Relaxed structures from a DFT study of these cases:
- N in place of one Ti atom in the top plane of the Ti(0001) surface
- N in place of one Ti atom 2.2 Å below the Ti(0001) surface
- N in place of one Ti atom 4.5 Å below the Ti(0001) surface

They can include metastable forms, forms that only their symmetry keeps from distorting, and reference structures, such as a clean host or a free molecule. Many lattices were held, and may come from another functional. Learned potentials proposed many of the starting structures, and made any amorphous part.

A slab (1 N and 41 Ti atoms), relaxed in rev-vdW-DF2 with the first 14 atoms held:
42
Lattice="7.7096 0 0 -3.8548 6.6767 0 0 0 25" pbc="T T F"
Ti 6.058 0.318 5.5
Ti 1.101 1.272 5.5
Ti 3.855 2.225 5.5
Ti -1.101 3.179 5.5
Ti 1.652 4.133 5.5
Ti 4.405 5.087 5.5
Ti -0.551 6.041 5.5
Ti 4.406 0.636 7.805
Ti -0.551 1.59 7.805
Ti 2.203 2.543 7.805
Ti 4.956 3.497 7.805
Ti 0 4.451 7.805
Ti 2.753 5.405 7.805
Ti -2.203 6.359 7.805
Ti 1.091 1.274 10.141
Ti 3.863 2.21 10.133
Ti -1.098 3.17 10.129
Ti 1.681 4.146 10.136
Ti -0.561 6.052 10.139
Ti 6.049 0.296 10.168
Ti 4.394 5.099 10.159
Ti 4.414 0.641 12.444
Ti -0.576 1.563 12.439
Ti 2.178 2.56 12.403
Ti 4.951 3.539 12.396
Ti 0.034 4.456 12.382
Ti -2.195 6.335 12.453
Ti 2.761 5.405 12.569
Ti 3.842 2.278 14.698
Ti -1.105 3.15 14.678
Ti 1.15 1.218 14.755
Ti 1.596 4.078 14.768
Ti -0.569 5.99 14.753
Ti 6.062 0.264 14.89
Ti 4.385 5.079 14.89
N 3.842 6.651 16.028
Ti 4.244 0.715 16.907
Ti 2.239 2.498 16.947
Ti 5.055 3.384 16.904
Ti -0.145 4.512 16.891
Ti -0.442 1.69 16.979
Ti -2.24 6.436 17.15

A slab (1 N and 41 Ti atoms), relaxed in rev-vdW-DF2 with the first 14 atoms held:
42
Lattice="7.7096 0 0 -3.8548 6.6767 0 0 0 25" pbc="T T F"
Ti 6.058 0.318 5.5
Ti 1.101 1.272 5.5
Ti 3.855 2.225 5.5
Ti -1.101 3.179 5.5
Ti 1.652 4.133 5.5
Ti 4.405 5.087 5.5
Ti -0.551 6.041 5.5
Ti 4.406 0.636 7.805
Ti -0.551 1.59 7.805
Ti 2.203 2.543 7.805
Ti 4.956 3.497 7.805
Ti 0 4.451 7.805
Ti 2.753 5.405 7.805
Ti -2.203 6.359 7.805
Ti 1.095 1.282 10.139
Ti -1.095 3.177 10.149
Ti 1.669 4.11 10.134
Ti 4.4 5.094 10.137
Ti 6.04 0.335 10.156
Ti 3.847 2.201 10.162
Ti -0.511 6.057 10.174
Ti -0.536 1.552 12.423
Ti 2.232 2.545 12.449
Ti 4.954 3.498 12.42
Ti 0.002 4.444 12.424
Ti 2.731 5.434 12.395
Ti -2.168 6.352 12.404
Ti 4.431 0.662 12.574
N -1.641 4.772 13.613
Ti 1.103 1.305 14.821
Ti -1.157 3.159 14.808
Ti 1.681 4.139 14.806
Ti 4.395 5.078 14.766
Ti 6.048 0.286 14.886
Ti 3.834 2.183 14.926
Ti -0.585 5.994 14.916
Ti -0.527 1.589 17.014
Ti 2.118 2.545 17.029
Ti 4.982 3.564 16.968
Ti 0.016 4.303 16.997
Ti 2.756 5.302 16.983
Ti -2.338 6.354 16.967

A slab (1 N and 41 Ti atoms), relaxed in rev-vdW-DF2 with the first 14 atoms held:
42
Lattice="7.7096 0 0 -3.8548 6.6767 0 0 0 25" pbc="T T F"
Ti 6.058 0.318 5.5
Ti 1.101 1.272 5.5
Ti 3.855 2.225 5.5
Ti -1.101 3.179 5.5
Ti 1.652 4.133 5.5
Ti 4.405 5.087 5.5
Ti -0.551 6.041 5.5
Ti 4.406 0.636 7.805
Ti -0.551 1.59 7.805
Ti 2.203 2.543 7.805
Ti 4.956 3.497 7.805
Ti 0 4.451 7.805
Ti 2.753 5.405 7.805
Ti -2.203 6.359 7.805
Ti 6.04 0.337 10.107
Ti 1.1 1.208 10.137
Ti 3.865 2.223 10.128
Ti -1.075 3.2 10.148
Ti 4.422 5.091 10.13
Ti 1.605 4.142 10.166
Ti -0.564 6.011 10.21
Ti 4.441 0.63 12.369
Ti -0.579 1.601 12.376
Ti 2.216 2.518 12.352
Ti 4.9 3.485 12.402
Ti 2.795 5.48 12.369
Ti -0.028 4.47 12.594
Ti -2.147 6.38 12.564
Ti 1.901 3.991 14.629
Ti 0.836 1.414 14.683
Ti -1.309 3.12 14.707
Ti 4.398 5.027 14.674
Ti 5.83 0.087 14.865
Ti 3.687 1.897 14.858
N 3.948 0.057 15.626
Ti 0.217 4.844 16.272
Ti -1.799 6.578 16.312
Ti -0.667 1.696 16.886
Ti 4.892 3.539 16.887
Ti 2.897 5.478 16.933
Ti 2.19 2.622 16.996
Ti 4.498 0.777 17.45

A slab (1 N and 41 Ti atoms), relaxed in rev-vdW-DF2 with the first 14 atoms held:
42
Lattice="7.7096 0 0 -3.8548 6.6767 0 0 0 25" pbc="T T F"
Ti 6.058 0.318 5.5
Ti 1.101 1.272 5.5
Ti 3.855 2.225 5.5
Ti -1.101 3.179 5.5
Ti 1.652 4.133 5.5
Ti 4.405 5.087 5.5
Ti -0.551 6.041 5.5
Ti 4.406 0.636 7.805
Ti -0.551 1.59 7.805
Ti 2.203 2.543 7.805
Ti 4.956 3.497 7.805
Ti 0 4.451 7.805
Ti 2.753 5.405 7.805
Ti -2.203 6.359 7.805
Ti 1.074 1.249 10.134
Ti 3.845 2.218 10.11
Ti -1.093 3.178 10.132
Ti 1.641 4.141 10.136
Ti 4.435 5.084 10.116
Ti -0.543 6.065 10.131
Ti 6.057 0.366 10.162
Ti 4.367 0.669 12.42
Ti 2.144 2.534 12.377
Ti 4.877 3.467 12.389
Ti 0.023 4.415 12.385
Ti 2.805 5.405 12.392
Ti -2.218 6.27 12.405
N 0.581 2.905 13.605
Ti 1.016 1.257 14.693
Ti -1.114 3.12 14.69
Ti 6.003 0.255 14.789
Ti 3.845 2.153 14.827
Ti 4.384 5.051 14.824
Ti -0.611 6.049 14.791
Ti 1.641 4.119 14.879
Ti -0.588 1.569 16.867
Ti 2.172 2.459 16.942
Ti 4.952 3.474 16.94
Ti -0.097 4.423 16.932
Ti 4.4 0.559 16.986
Ti 2.756 5.416 17.01
Ti -2.236 6.383 16.968

A slab (1 N and 41 Ti atoms), relaxed in rev-vdW-DF2 with the first 14 atoms held:
42
Lattice="7.7096 0 0 -3.8548 6.6767 0 0 0 25" pbc="T T F"
Ti 6.058 0.318 5.5
Ti 1.101 1.272 5.5
Ti 3.855 2.225 5.5
Ti -1.101 3.179 5.5
Ti 1.652 4.133 5.5
Ti 4.405 5.087 5.5
Ti -0.551 6.041 5.5
Ti 4.406 0.636 7.805
Ti -0.551 1.59 7.805
Ti 2.203 2.543 7.805
Ti 4.956 3.497 7.805
Ti 0 4.451 7.805
Ti 2.753 5.405 7.805
Ti -2.203 6.359 7.805
Ti 6.055 0.319 10.143
Ti 3.846 2.197 10.113
Ti 1.676 4.159 10.094
Ti 4.409 5.07 10.124
Ti -0.552 6.055 10.12
Ti 1.056 1.271 10.181
Ti -1.096 3.145 10.182
N 0.566 2.885 11.268
Ti 4.36 0.688 12.433
Ti -2.191 6.258 12.439
Ti 2.152 2.545 12.475
Ti 4.868 3.48 12.454
Ti 0.053 4.441 12.455
Ti 2.818 5.407 12.451
Ti 6.071 0.417 14.69
Ti 1.145 1.265 14.79
Ti 3.899 2.292 14.848
Ti -1.072 3.265 14.784
Ti 1.649 4.155 14.786
Ti 4.49 5.128 14.836
Ti -0.486 6.12 14.797
Ti -0.536 1.618 16.856
Ti 2.207 2.569 16.943
Ti 2.76 5.481 16.867
Ti 4.486 0.662 16.97
Ti 5.013 3.535 17.002
Ti 0.006 4.498 16.972
Ti -2.139 6.406 16.994
